Relaxed structures from a DFT study of cleavage through a sheet of Ta on Cu sites in the (111) plane of Cu (Fm-3m); 4.52 Ta per nm² or 1 per 4 primitive cells of the plane, neutral cell, cut between atomic planes 2.06 Å apart

They can include metastable forms, forms that only their symmetry keeps from distorting, and reference structures, such as a clean host or a free molecule. Many lattices were held, and may come from another functional. Learned potentials proposed many of the starting structures, and made any amorphous part.

A slab (27 Cu and 1 Ta atoms), relaxed in r2SCAN with the first 4 atoms held:
28
Lattice="5.0534 0 0 2.5267 4.3764 0 0 0 24.9" pbc="T T F"
Cu 1.263 0.728 12.439
Cu 3.79 0.728 12.439
Cu 2.527 2.916 12.439
Cu 5.054 2.916 12.439
Cu 1.263 0.728 6.292
Cu 3.79 0.728 6.293
Cu 2.527 2.916 6.293
Cu 5.053 2.916 6.293
Cu 2.526 1.457 8.336
Cu 5.054 1.457 8.336
Cu 3.79 3.646 8.336
Cu 6.317 3.646 8.331
Cu 1.263 2.189 10.384
Cu 3.79 2.187 10.381
Cu 2.525 4.374 10.384
Cu 5.055 4.374 10.384
Cu 2.53 1.459 14.5
Cu 5.051 1.459 14.5
Cu 3.79 3.643 14.5
Cu 6.317 3.646 14.501
Cu 0.007 0.003 16.568
Cu 2.52 0.003 16.568
Cu 1.263 2.179 16.568
Cu 3.79 2.187 16.568
Cu 3.79 0.717 18.648
Cu 2.517 2.922 18.648
Cu 5.063 2.922 18.648
Ta 1.263 0.728 18.795

A periodic cell of the crystal with a sheet of the guest (Cu27Ta), relaxed in r2SCAN with its height free:
{"group": "R-3m", "cell": {"a": 5.053, "c": 43.956}, "sites": [["Cu", "6c", 0, 0, 0.1429], ["Cu", "6c", 0, 0, 0.2856], ["Cu", "6c", 0, 0, 0.4302], ["Cu", "9e", 0, 0.5, 0], ["Cu", "18h", 0.0011, 0.5005, 0.8568], ["Cu", "18h", 0.0017, 0.5008, 0.4293], ["Cu", "18h", 0.0036, 0.5018, 0.2839], ["Ta", "3a", 0, 0, 0]]}
